Relaxed structures from a DFT study of these cases:
- Co vacancy in CoSi (P213)
- interstitial Si in CoSi (P213)
- interstitial Co in CoSi (P213)
- Si on Co's site in CoSi (P213)
- Si vacancy in CoSi (P213)
- Co on Si's site in CoSi (P213)

They can include metastable forms and reference structures, such as a clean host or a free molecule. Learned potentials proposed many of the starting structures, and made any amorphous part.

A periodic cell (Co109Si108, net moment 2.7 μB), relaxed in r2SCAN:
217
Lattice="13.1487 0 0 0 13.1487 0 0 0 13.1487" pbc="T T T"
Co 5.032 0.639 0.632
Co 9.306 0.642 0.584
Co 0.702 0.662 0.574
Si 1.52 2.923 0.637
Co 0.64 5.031 0.628
Co 5.028 5.027 0.634
Co 9.394 5.022 0.634
Co 0.641 9.396 0.628
Co 5.024 9.405 0.636
Co 9.391 9.389 0.632
Si 5.887 2.884 0.681
Si 10.263 2.893 0.66
Si 10.263 7.247 0.678
Si 1.51 7.259 0.68
Si 5.892 7.262 0.682
Si 1.512 11.637 0.679
Si 5.89 11.637 0.681
Si 10.226 11.594 0.672
Si 11.404 0.627 1.12
Si 2.923 0.656 1.485
Si 7.23 0.69 1.507
Co 8.121 2.831 1.543
Co 12.498 2.828 1.533
Si 2.899 5.095 1.487
Si 7.259 5.072 1.504
Si 11.645 5.059 1.497
Co 3.752 7.222 1.548
Co 8.121 7.212 1.549
Co 12.506 7.203 1.541
Si 2.884 9.444 1.502
Si 7.253 9.445 1.504
Si 11.629 9.411 1.487
Co 12.487 11.532 1.49
Co 3.749 2.836 1.556
Co 3.753 11.585 1.55
Co 8.117 11.585 1.552
Co 12.673 0.475 2.667
Si 1.072 1.744 2.819
Co 1.607 3.843 2.834
Co 5.943 3.752 2.827
Co 10.305 3.758 2.808
Co 1.559 8.116 2.831
Co 5.937 8.126 2.831
Co 10.299 8.1 2.82
Si 0.706 10.226 2.847
Co 5.946 12.498 2.834
Co 10.32 12.491 2.842
Si 5.1 1.507 2.874
Si 9.43 1.499 2.871
Si 0.684 5.919 2.881
Si 5.076 5.898 2.876
Si 9.444 5.89 2.875
Si 5.076 10.266 2.879
Si 9.43 10.254 2.878
Co 1.617 12.447 2.853
Co 7.219 1.556 3.746
Si 3.74 3.731 3.704
Si 8.075 3.704 3.698
Si 12.469 3.719 3.691
Co 7.211 5.938 3.745
Co 11.594 5.93 3.747
Si 12.467 8.049 3.699
Si 3.707 8.083 3.699
Si 8.077 8.076 3.698
Co 7.213 10.312 3.747
Si 3.738 12.444 3.711
Si 8.09 12.455 3.695
Co 2.963 1.559 3.791
Co 2.844 5.953 3.752
Co 11.549 10.186 3.751
Co 2.847 10.303 3.752
Co 11.442 1.706 3.898
Si 12.522 12.077 3.936
Co 5.049 0.629 5.041
Co 9.391 0.616 5.036
Co 0.658 0.651 5.02
Co 0.649 5.028 5.023
Co 5.035 5.036 5.031
Co 9.386 5.046 5.03
Co 0.635 9.399 5.028
Co 5.027 9.403 5.027
Co 9.397 9.388 5.033
Si 1.531 2.886 5.085
Si 5.894 2.88 5.072
Si 10.202 2.947 5.139
Si 1.51 7.262 5.075
Si 5.892 7.264 5.071
Si 10.269 7.255 5.072
Si 1.554 11.629 5.114
Si 5.902 11.635 5.077
Si 10.256 11.617 5.077
Si 2.895 0.686 5.91
Si 7.259 0.683 5.896
Si 11.65 0.679 5.911
Co 3.76 2.841 5.943
Co 12.532 2.844 5.949
Si 2.886 5.075 5.891
Si 7.25 5.079 5.896
Si 11.643 5.073 5.896
Co 3.749 7.217 5.939
Co 8.122 7.217 5.942
Co 12.513 7.206 5.943
Si 2.885 9.443 5.897
Si 7.258 9.448 5.894
Si 11.636 9.409 5.922
Co 3.76 11.59 5.949
Co 8.126 11.591 5.946
Co 8.102 2.838 5.954
Co 12.506 11.541 6.034
Co 1.558 3.754 7.214
Co 5.932 3.75 7.218
Co 10.31 3.763 7.238
Co 1.557 8.121 7.218
Co 5.935 8.127 7.217
Co 10.309 8.114 7.227
Co 1.563 12.509 7.223
Co 5.937 12.506 7.219
Co 10.317 12.5 7.219
Si 0.694 1.503 7.25
Si 5.073 1.506 7.263
Si 9.444 1.506 7.265
Si 0.688 5.889 7.263
Si 5.068 5.894 7.265
Si 9.444 5.899 7.271
Si 0.704 10.249 7.286
Si 5.074 10.266 7.266
Si 9.449 10.262 7.267
Co 2.837 1.556 8.127
Co 7.21 1.553 8.129
Co 11.593 1.554 8.121
Si 3.701 3.703 8.082
Si 8.069 3.705 8.09
Si 12.465 3.705 8.081
Co 2.833 5.938 8.127
Co 7.209 5.94 8.131
Co 11.596 5.937 8.13
Si 3.702 8.078 8.084
Si 8.075 8.081 8.086
Si 12.464 8.073 8.09
Co 2.84 10.313 8.133
Co 7.213 10.316 8.129
Co 11.588 10.305 8.145
Si 3.704 12.462 8.087
Si 8.077 12.461 8.081
Si 12.459 12.465 8.11
Co 0.65 0.643 9.394
Co 5.023 0.64 9.403
Co 9.397 0.635 9.398
Si 1.514 2.886 9.438
Si 5.885 2.88 9.448
Si 10.269 2.88 9.446
Co 0.643 5.028 9.403
Co 5.022 5.026 9.405
Co 9.399 5.027 9.408
Co 0.644 9.397 9.413
Co 5.022 9.403 9.407
Co 9.401 9.4 9.408
Si 5.887 11.639 9.448
Si 1.509 7.257 9.453
Si 5.888 7.261 9.452
Si 10.269 7.257 9.455
Si 1.511 11.638 9.45
Si 10.265 11.638 9.453
Si 11.642 0.682 10.24
Si 2.883 0.687 10.264
Si 7.251 0.684 10.265
Co 3.746 2.835 10.313
Co 8.113 2.84 10.306
Co 12.52 2.849 10.291
Si 2.882 5.074 10.267
Si 7.254 5.074 10.272
Si 11.642 5.072 10.267
Co 3.746 7.216 10.318
Co 8.123 7.213 10.318
Co 12.509 7.212 10.317
Si 2.88 9.448 10.274
Si 7.256 9.447 10.27
Si 11.641 9.442 10.274
Co 3.744 11.593 10.316
Co 8.122 11.591 10.313
Co 12.51 11.589 10.308
Si 0.704 1.519 11.602
Si 5.066 1.507 11.633
Si 9.418 1.513 11.6
Co 5.932 3.748 11.591
Co 1.559 3.758 11.58
Co 10.307 3.752 11.58
Si 0.687 5.896 11.636
Si 5.07 5.893 11.639
Si 9.446 5.891 11.639
Co 1.555 8.125 11.596
Co 5.933 8.126 11.595
Co 10.313 8.121 11.594
Si 0.69 10.265 11.636
Si 5.066 10.269 11.64
Si 9.443 10.264 11.635
Co 1.564 12.507 11.587
Co 5.927 12.505 11.588
Co 10.312 12.513 11.591
Co 11.589 1.599 12.378
Si 12.462 3.718 12.445
Si 8.054 12.444 12.441
Si 12.493 12.442 12.417
Co 2.845 1.561 12.493
Co 7.195 1.561 12.496
Si 3.705 3.705 12.455
Si 8.073 3.7 12.454
Co 2.835 5.942 12.5
Co 7.211 5.935 12.507
Co 11.593 5.936 12.503
Si 3.701 8.082 12.46
Si 8.074 8.075 12.458
Si 12.461 8.073 12.457
Co 2.833 10.316 12.507
Co 7.207 10.309 12.505
Co 11.588 10.302 12.495
Si 3.704 12.459 12.456

A periodic cell (Co108Si109), relaxed in r2SCAN:
217
Lattice="13.1487 0 0 0 13.1487 0 0 0 13.1487" pbc="T T T"
Co 0.642 0.585 0.493
Co 5.021 0.629 0.629
Co 9.388 0.636 0.625
Co 0.607 5.033 0.627
Co 5.042 5.031 0.623
Co 9.39 5.036 0.635
Co 0.635 9.402 0.635
Co 5.027 9.409 0.634
Co 9.402 9.414 0.639
Si 1.521 11.598 0.645
Si 1.511 2.877 0.674
Si 5.882 2.873 0.673
Si 10.245 2.876 0.656
Si 1.505 7.264 0.676
Si 5.897 7.27 0.677
Si 10.262 7.272 0.682
Si 5.889 11.639 0.679
Si 10.263 11.636 0.68
Si 11.568 0.679 1.437
Si 2.942 5.133 1.441
Si 2.887 0.658 1.484
Si 7.241 0.675 1.495
Co 3.756 2.798 1.541
Co 8.088 2.814 1.527
Si 7.251 5.071 1.5
Si 11.615 5.09 1.496
Co 3.76 7.234 1.543
Co 8.111 7.231 1.54
Si 2.883 9.442 1.503
Si 7.256 9.456 1.502
Si 11.641 9.464 1.5
Co 3.748 11.581 1.539
Co 8.12 11.599 1.549
Co 12.502 7.226 1.555
Co 12.53 11.617 1.557
Co 12.548 2.839 1.685
Si 0.575 0.981 2.571
Co 1.705 3.896 2.678
Co 5.923 3.745 2.826
Co 10.154 3.724 2.756
Co 1.556 8.115 2.829
Co 5.938 8.126 2.831
Co 10.305 8.152 2.819
Co 5.929 12.504 2.829
Co 10.313 12.503 2.832
Si 5.056 1.502 2.874
Si 9.414 1.48 2.864
Si 0.685 5.9 2.872
Si 5.073 5.898 2.878
Si 9.407 5.93 2.862
Si 0.688 10.232 2.876
Si 5.072 10.263 2.875
Si 9.439 10.277 2.876
Co 1.626 12.346 2.85
Co 7.207 1.534 3.737
Co 11.615 1.518 3.726
Co 2.698 1.591 3.735
Si 3.709 3.702 3.697
Si 8.04 3.699 3.695
Co 7.211 5.94 3.747
Co 11.542 6.081 3.741
Si 3.71 8.074 3.702
Si 8.073 8.091 3.698
Si 12.477 8.126 3.689
Co 7.213 10.316 3.742
Co 11.589 10.303 3.744
Si 3.727 12.436 3.699
Si 8.073 12.455 3.696
Si 11.938 4.003 3.808
Co 2.842 5.948 3.776
Co 2.856 10.28 3.76
Si 12.437 12.389 3.758
Si 0.478 2.669 3.905
Co 5.028 0.632 5.001
Co 9.403 0.632 5.022
Co 0.648 4.89 4.983
Co 5.034 5.02 5.03
Co 9.425 5.018 5.002
Co 0.646 9.398 5.04
Co 5.03 9.402 5.028
Co 9.397 9.417 5.03
Co 0.657 0.658 5.057
Si 10.197 2.816 5.094
Si 5.934 2.886 5.055
Si 1.509 7.248 5.072
Si 5.891 7.261 5.072
Si 10.25 7.298 5.092
Si 1.519 11.605 5.094
Si 5.899 11.633 5.069
Si 10.258 11.631 5.075
Si 1.811 2.766 5.593
Si 2.946 0.61 5.895
Si 7.26 0.675 5.891
Si 11.628 0.671 5.903
Co 8.112 2.83 5.943
Co 12.475 2.848 5.916
Si 2.898 5.079 5.916
Si 7.272 5.075 5.89
Co 3.753 7.213 5.945
Co 8.126 7.216 5.938
Co 12.531 7.22 5.943
Si 2.888 9.433 5.899
Si 7.255 9.452 5.893
Si 11.64 9.452 5.899
Co 3.758 11.579 5.939
Co 8.122 11.597 5.938
Co 12.509 11.595 5.942
Co 3.89 2.833 5.989
Si 11.637 5.137 5.964
Co 10.312 3.743 7.219
Co 5.961 3.755 7.226
Co 1.554 8.121 7.219
Co 5.94 8.125 7.217
Co 10.315 8.133 7.225
Co 1.551 12.504 7.22
Co 5.942 12.498 7.216
Co 10.314 12.506 7.217
Si 0.625 1.48 7.334
Si 5.106 1.482 7.282
Si 9.439 1.499 7.274
Si 0.684 5.919 7.287
Si 5.081 5.893 7.27
Si 9.445 5.895 7.269
Si 0.687 10.265 7.268
Si 5.074 10.264 7.266
Si 9.445 10.273 7.266
Co 1.532 3.818 7.377
Co 7.225 1.544 8.135
Co 2.826 1.572 8.106
Co 11.589 1.552 8.128
Si 3.738 3.712 8.125
Si 8.086 3.698 8.093
Si 12.438 3.71 8.118
Co 2.844 5.939 8.142
Co 7.223 5.935 8.129
Co 11.593 5.95 8.144
Si 3.704 8.081 8.085
Si 8.078 8.083 8.085
Si 12.462 8.09 8.09
Co 2.834 10.311 8.124
Co 7.215 10.317 8.129
Co 11.593 10.314 8.126
Si 12.456 12.45 8.092
Si 3.703 12.454 8.087
Si 8.081 12.457 8.087
Co 0.639 0.632 9.42
Co 5.025 0.637 9.405
Co 9.405 0.636 9.409
Co 0.622 5.048 9.443
Co 5.039 5.034 9.421
Co 9.407 5.025 9.412
Co 0.641 9.404 9.407
Co 5.026 9.405 9.405
Co 9.403 9.407 9.406
Si 1.507 11.63 9.446
Si 1.507 2.88 9.491
Si 5.9 2.877 9.458
Si 10.264 2.878 9.458
Si 1.507 7.263 9.46
Si 5.896 7.264 9.451
Si 10.266 7.266 9.459
Si 5.891 11.638 9.453
Si 10.266 11.637 9.45
Si 2.883 0.684 10.259
Si 7.261 0.682 10.276
Si 11.632 0.683 10.271
Co 3.748 2.827 10.321
Co 8.125 2.833 10.319
Co 12.492 2.837 10.325
Si 2.88 5.074 10.281
Si 7.265 5.072 10.276
Si 11.632 5.08 10.29
Co 3.749 7.219 10.314
Co 8.127 7.218 10.318
Co 12.504 7.221 10.321
Si 2.881 9.447 10.267
Si 11.639 9.447 10.271
Si 7.26 9.451 10.272
Co 3.744 11.594 10.309
Co 8.125 11.594 10.316
Co 12.502 11.588 10.306
Si 0.694 1.519 11.597
Si 5.069 1.502 11.64
Si 9.442 1.505 11.633
Co 1.554 3.748 11.608
Co 5.935 3.743 11.593
Co 10.313 3.745 11.602
Si 0.681 5.901 11.649
Si 5.079 5.897 11.635
Si 9.447 5.896 11.642
Co 1.551 8.13 11.597
Co 5.939 8.13 11.593
Co 10.315 8.131 11.598
Si 0.685 10.265 11.632
Si 5.073 10.272 11.635
Si 9.446 10.27 11.64
Co 1.564 12.497 11.571
Co 5.933 12.506 11.592
Co 10.307 12.507 11.59
Si 12.44 12.441 12.425
Co 2.828 1.544 12.497
Co 7.21 1.546 12.502
Co 11.589 1.574 12.503
Si 3.707 3.696 12.459
Si 8.072 3.699 12.46
Si 12.459 3.7 12.475
Co 7.218 5.941 12.504
Co 11.587 5.945 12.51
Co 2.84 5.952 12.489
Si 3.706 8.088 12.453
Si 8.08 8.088 12.459
Si 12.459 8.083 12.462
Co 2.842 10.302 12.492
Co 7.213 10.318 12.505
Co 11.594 10.318 12.507
Si 3.701 12.453 12.451
Si 8.073 12.457 12.457

A periodic cell (Co108Si109), relaxed in r2SCAN:
217
Lattice="13.1487 0 0 0 13.1487 0 0 0 13.1487" pbc="T T T"
Co 0.635 0.597 0.404
Co 5.007 0.637 0.641
Co 9.344 0.643 0.603
Co 0.614 5.019 0.639
Co 5.026 5.024 0.636
Co 9.395 5.032 0.633
Co 0.63 9.417 0.639
Co 5.027 9.406 0.635
Co 9.401 9.41 0.636
Si 1.533 11.613 0.641
Si 1.51 2.876 0.716
Si 5.87 2.871 0.681
Si 10.242 2.889 0.653
Si 1.505 7.269 0.677
Si 5.893 7.264 0.68
Si 10.266 7.268 0.677
Si 5.885 11.643 0.677
Si 10.239 11.631 0.67
Si 11.448 0.681 1.351
Si 2.856 0.666 1.508
Si 7.224 0.685 1.499
Co 8.102 2.825 1.536
Si 2.907 5.106 1.475
Si 7.251 5.071 1.5
Si 11.62 5.087 1.479
Co 3.754 7.223 1.545
Co 8.117 7.224 1.54
Co 12.503 7.225 1.545
Si 2.886 9.445 1.505
Si 7.253 9.451 1.5
Si 11.643 9.466 1.503
Co 3.754 11.579 1.537
Co 8.105 11.595 1.544
Co 3.723 2.813 1.565
Co 12.548 11.688 1.587
Co 12.563 2.752 1.668
Si 0.324 0.642 2.462
Co 5.929 3.742 2.826
Co 10.239 3.738 2.784
Co 1.635 3.912 2.826
Co 1.56 8.123 2.828
Co 5.942 8.123 2.83
Co 10.304 8.137 2.816
Co 5.927 12.505 2.834
Co 10.271 12.484 2.829
Si 5.048 1.501 2.884
Si 9.401 1.488 2.866
Si 0.69 5.943 2.882
Si 5.077 5.9 2.879
Si 9.416 5.913 2.863
Si 0.69 10.226 2.881
Si 5.076 10.261 2.877
Si 9.421 10.262 2.873
Co 1.693 12.304 2.879
Co 7.205 1.544 3.74
Co 11.563 1.455 3.713
Si 0.505 2.348 3.744
Si 3.739 3.719 3.696
Si 8.061 3.7 3.693
Si 12.177 3.975 3.716
Co 7.216 5.936 3.743
Co 11.549 6.036 3.73
Si 3.721 8.079 3.699
Si 8.075 8.084 3.696
Si 12.47 8.105 3.693
Co 7.209 10.313 3.744
Co 11.568 10.263 3.739
Si 3.752 12.431 3.721
Si 8.062 12.456 3.699
Co 2.753 1.575 3.772
Co 2.859 5.967 3.776
Co 2.877 10.262 3.772
Si 12.331 12.31 3.852
Co 0.623 0.533 5.006
Co 5.03 0.642 5.023
Co 9.402 0.63 5.021
Si 10.245 2.853 5.05
Co 0.67 5.045 5.035
Co 5.048 5.032 5.037
Co 9.413 5.024 5.01
Co 0.642 9.392 5.041
Co 5.04 9.403 5.034
Co 9.391 9.403 5.033
Si 5.926 2.887 5.067
Si 1.518 7.272 5.083
Si 5.904 7.265 5.075
Si 10.254 7.28 5.086
Si 1.532 11.573 5.113
Si 5.898 11.637 5.077
Si 10.226 11.607 5.089
Si 1.808 3.044 5.335
Co 12.573 2.834 5.809
Si 2.908 0.666 5.893
Si 7.262 0.684 5.893
Si 11.631 0.672 5.908
Co 8.131 2.832 5.933
Si 2.931 5.139 5.944
Si 7.275 5.074 5.893
Si 11.645 5.114 5.916
Co 8.128 7.216 5.941
Co 12.514 7.227 5.945
Si 2.898 9.437 5.911
Si 7.256 9.45 5.897
Si 11.631 9.43 5.906
Co 8.113 11.595 5.944
Co 3.849 2.853 5.986
Co 3.772 7.236 5.953
Co 3.762 11.586 5.951
Co 12.49 11.558 5.974
Co 10.341 3.736 7.184
Co 5.958 3.754 7.226
Co 1.56 8.127 7.229
Co 5.944 8.127 7.226
Co 10.311 8.123 7.229
Co 1.561 12.509 7.213
Co 5.942 12.506 7.22
Co 10.311 12.503 7.218
Si 0.682 1.509 7.264
Si 5.095 1.492 7.279
Si 9.451 1.504 7.256
Co 1.558 3.792 7.318
Si 0.69 5.92 7.284
Si 5.092 5.899 7.278
Si 9.453 5.886 7.262
Si 0.691 10.259 7.277
Si 5.078 10.268 7.271
Si 9.442 10.266 7.271
Co 2.839 1.563 8.119
Co 7.226 1.552 8.13
Co 11.611 1.564 8.096
Si 3.734 3.71 8.123
Si 8.093 3.698 8.079
Si 12.47 3.704 8.071
Co 2.85 5.946 8.149
Co 7.229 5.933 8.132
Co 11.599 5.938 8.129
Si 3.709 8.086 8.096
Si 8.082 8.079 8.089
Si 12.462 8.082 8.092
Co 2.837 10.315 8.131
Co 7.216 10.316 8.134
Co 11.59 10.31 8.132
Si 3.706 12.462 8.087
Si 8.079 12.461 8.085
Si 12.46 12.458 8.083
Co 0.64 0.642 9.387
Co 5.028 0.641 9.408
Co 9.405 0.642 9.397
Si 10.272 2.878 9.436
Co 0.635 5.038 9.424
Co 5.038 5.033 9.423
Co 9.412 5.019 9.403
Co 0.641 9.401 9.411
Co 5.029 9.406 9.411
Co 9.405 9.402 9.411
Si 1.506 11.635 9.437
Si 10.262 11.638 9.445
Si 1.514 2.885 9.464
Si 5.898 2.879 9.458
Si 1.509 7.262 9.463
Si 5.898 7.262 9.457
Si 10.271 7.257 9.456
Si 5.89 11.641 9.453
Si 11.632 0.689 10.243
Si 2.886 0.685 10.257
Si 7.257 0.686 10.271
Co 3.746 2.831 10.324
Co 8.126 2.838 10.308
Co 12.495 2.845 10.294
Si 2.881 5.074 10.285
Si 7.265 5.07 10.276
Si 11.641 5.073 10.273
Co 3.75 7.216 10.323
Co 8.13 7.214 10.32
Co 12.507 7.216 10.321
Si 2.881 9.448 10.271
Si 7.26 9.449 10.274
Si 11.64 9.445 10.271
Co 3.746 11.594 10.312
Co 8.123 11.596 10.313
Co 12.501 11.588 10.294
Si 0.705 1.536 11.55
Si 5.061 1.504 11.645
Si 9.43 1.511 11.613
Co 1.554 3.748 11.603
Co 5.931 3.743 11.598
Co 10.314 3.748 11.589
Si 0.683 5.895 11.649
Si 5.074 5.892 11.645
Si 9.45 5.892 11.639
Co 1.55 8.128 11.6
Co 5.938 8.126 11.597
Co 10.319 8.129 11.598
Si 0.685 10.268 11.63
Si 5.071 10.27 11.639
Si 9.444 10.268 11.637
Co 1.57 12.497 11.553
Co 5.927 12.51 11.592
Co 10.298 12.511 11.578
Si 12.433 12.447 12.391
Si 8.059 12.453 12.448
Co 2.822 1.553 12.503
Co 7.201 1.556 12.501
Co 11.572 1.588 12.463
Si 3.696 3.696 12.47
Si 8.07 3.7 12.455
Si 12.469 3.696 12.459
Co 2.831 5.943 12.505
Co 7.217 5.936 12.508
Co 11.594 5.938 12.503
Si 3.703 8.082 12.46
Si 8.08 8.083 12.459
Si 12.462 8.086 12.461
Co 2.84 10.299 12.493
Co 7.21 10.315 12.504
Co 11.595 10.33 12.517
Si 3.698 12.458 12.455

A periodic cell (Co108Si109), relaxed in r2SCAN:
217
Lattice="13.1487 0 0 0 13.1487 0 0 0 13.1487" pbc="T T T"
Co 0.632 0.595 0.402
Co 5.004 0.635 0.638
Co 9.34 0.64 0.6
Co 0.611 5.016 0.636
Co 5.023 5.021 0.633
Co 9.392 5.029 0.63
Co 0.626 9.414 0.636
Co 5.024 9.403 0.632
Co 9.398 9.408 0.633
Si 1.529 11.61 0.638
Si 1.507 2.874 0.713
Si 5.867 2.868 0.678
Si 10.239 2.886 0.65
Si 1.501 7.266 0.674
Si 5.889 7.261 0.677
Si 10.263 7.266 0.674
Si 5.881 11.64 0.674
Si 10.236 11.629 0.667
Si 11.444 0.679 1.348
Si 2.852 0.663 1.505
Si 7.22 0.682 1.496
Co 8.098 2.823 1.534
Si 2.904 5.103 1.472
Si 7.248 5.068 1.498
Si 11.617 5.084 1.476
Co 3.75 7.221 1.543
Co 8.113 7.221 1.537
Co 12.5 7.223 1.542
Si 2.883 9.442 1.502
Si 7.25 9.449 1.497
Si 11.64 9.463 1.5
Co 3.75 11.577 1.534
Co 8.102 11.593 1.541
Co 3.72 2.811 1.562
Co 12.545 11.685 1.584
Co 12.56 2.75 1.665
Si 0.32 0.64 2.459
Co 5.926 3.739 2.824
Co 10.235 3.736 2.782
Co 1.632 3.909 2.823
Co 1.556 8.12 2.826
Co 5.939 8.12 2.827
Co 10.301 8.134 2.813
Co 5.924 12.503 2.831
Co 10.268 12.481 2.826
Si 5.045 1.498 2.881
Si 9.398 1.486 2.863
Si 0.687 5.94 2.879
Si 5.074 5.897 2.876
Si 9.412 5.911 2.86
Si 0.686 10.224 2.878
Si 5.073 10.259 2.874
Si 9.418 10.259 2.87
Co 1.689 12.302 2.876
Co 7.201 1.542 3.737
Co 11.56 1.453 3.71
Si 0.501 2.345 3.741
Si 3.736 3.717 3.693
Si 8.058 3.697 3.69
Si 12.174 3.973 3.714
Co 7.212 5.934 3.741
Co 11.546 6.034 3.727
Si 3.718 8.076 3.696
Si 8.072 8.081 3.693
Si 12.466 8.102 3.69
Co 7.205 10.31 3.741
Co 11.565 10.26 3.736
Si 3.749 12.428 3.718
Si 8.059 12.453 3.696
Co 2.75 1.573 3.769
Co 2.855 5.965 3.773
Co 2.874 10.26 3.769
Si 12.328 12.307 3.849
Co 0.62 0.531 5.003
Co 5.026 0.639 5.02
Co 9.399 0.627 5.018
Si 10.242 2.85 5.047
Co 0.666 5.042 5.032
Co 5.044 5.029 5.034
Co 9.41 5.021 5.007
Co 0.639 9.39 5.038
Co 5.036 9.4 5.032
Co 9.388 9.4 5.03
Si 5.922 2.884 5.064
Si 1.515 7.269 5.08
Si 5.901 7.262 5.072
Si 10.25 7.278 5.083
Si 1.529 11.57 5.11
Si 5.895 11.634 5.074
Si 10.223 11.604 5.086
Si 1.804 3.04 5.333
Co 12.569 2.831 5.806
Si 2.905 0.663 5.89
Si 7.259 0.681 5.89
Si 11.628 0.67 5.905
Co 8.127 2.83 5.93
Si 2.927 5.136 5.941
Si 7.271 5.071 5.89
Si 11.641 5.112 5.913
Co 3.769 7.233 5.95
Co 8.125 7.213 5.938
Co 12.51 7.225 5.942
Si 2.895 9.434 5.908
Si 7.252 9.447 5.895
Si 11.628 9.427 5.903
Co 3.758 11.584 5.949
Co 8.11 11.593 5.941
Co 3.845 2.85 5.983
Co 12.486 11.555 5.971
Co 10.337 3.734 7.181
Co 5.955 3.751 7.223
Co 1.556 8.125 7.227
Co 5.941 8.124 7.223
Co 10.308 8.121 7.226
Co 1.558 12.506 7.21
Co 5.938 12.504 7.217
Co 10.307 12.501 7.215
Si 0.679 1.506 7.262
Si 5.092 1.489 7.276
Si 9.447 1.502 7.254
Co 1.554 3.79 7.315
Si 0.687 5.918 7.281
Si 5.089 5.896 7.275
Si 9.45 5.884 7.259
Si 0.687 10.256 7.274
Si 5.075 10.266 7.269
Si 9.438 10.263 7.268
Co 7.222 1.55 8.127
Co 2.835 1.561 8.116
Co 11.608 1.561 8.093
Si 3.73 3.708 8.12
Si 8.09 3.696 8.076
Si 12.466 3.701 8.068
Co 2.847 5.943 8.146
Co 7.226 5.931 8.129
Co 11.596 5.936 8.126
Si 3.706 8.083 8.093
Si 8.078 8.077 8.086
Si 12.458 8.08 8.089
Co 2.834 10.312 8.128
Co 7.213 10.314 8.131
Co 11.586 10.307 8.129
Si 3.702 12.46 8.084
Si 8.076 12.459 8.082
Si 12.457 12.455 8.08
Co 0.637 0.639 9.384
Co 5.025 0.639 9.405
Co 9.401 0.64 9.394
Si 10.268 2.876 9.433
Co 0.631 5.035 9.421
Co 5.034 5.031 9.42
Co 9.408 5.016 9.4
Co 0.637 9.399 9.408
Co 5.025 9.403 9.408
Co 9.401 9.4 9.408
Si 1.503 11.633 9.435
Si 10.259 11.635 9.442
Si 1.511 2.882 9.461
Si 5.895 2.876 9.455
Si 1.506 7.259 9.46
Si 5.895 7.26 9.454
Si 10.268 7.255 9.453
Si 5.887 11.638 9.45
Si 11.629 0.686 10.24
Si 2.883 0.682 10.254
Si 7.254 0.683 10.268
Co 3.743 2.828 10.321
Co 8.122 2.835 10.305
Co 12.492 2.842 10.292
Si 2.878 5.071 10.282
Si 7.262 5.067 10.273
Si 11.637 5.071 10.27
Co 3.747 7.214 10.32
Co 8.127 7.212 10.317
Co 12.504 7.213 10.318
Si 2.878 9.445 10.269
Si 7.257 9.446 10.271
Si 11.636 9.443 10.268
Co 3.743 11.591 10.309
Co 8.12 11.593 10.31
Co 12.497 11.585 10.291
Si 0.701 1.534 11.547
Si 5.058 1.502 11.642
Si 9.426 1.509 11.61
Co 1.551 3.745 11.6
Co 5.927 3.741 11.595
Co 10.31 3.745 11.586
Si 0.679 5.892 11.646
Si 5.071 5.89 11.642
Si 9.447 5.89 11.636
Co 1.547 8.125 11.598
Co 5.934 8.124 11.594
Co 10.316 8.127 11.595
Si 0.682 10.265 11.627
Si 5.067 10.268 11.636
Si 9.441 10.265 11.634
Co 1.567 12.494 11.55
Co 5.924 12.508 11.589
Co 10.294 12.509 11.575
Si 12.43 12.445 12.388
Si 8.055 12.451 12.445
Co 2.818 1.55 12.5
Co 7.198 1.553 12.498
Co 11.569 1.585 12.46
Si 3.693 3.694 12.467
Si 8.067 3.698 12.452
Si 12.465 3.693 12.456
Co 2.828 5.941 12.502
Co 7.214 5.934 12.505
Co 11.59 5.936 12.5
Si 3.7 8.08 12.458
Si 8.077 8.081 12.456
Si 12.459 8.083 12.458
Co 2.836 10.297 12.49
Co 7.207 10.312 12.501
Co 11.591 10.328 12.514
Si 3.694 12.456 12.452
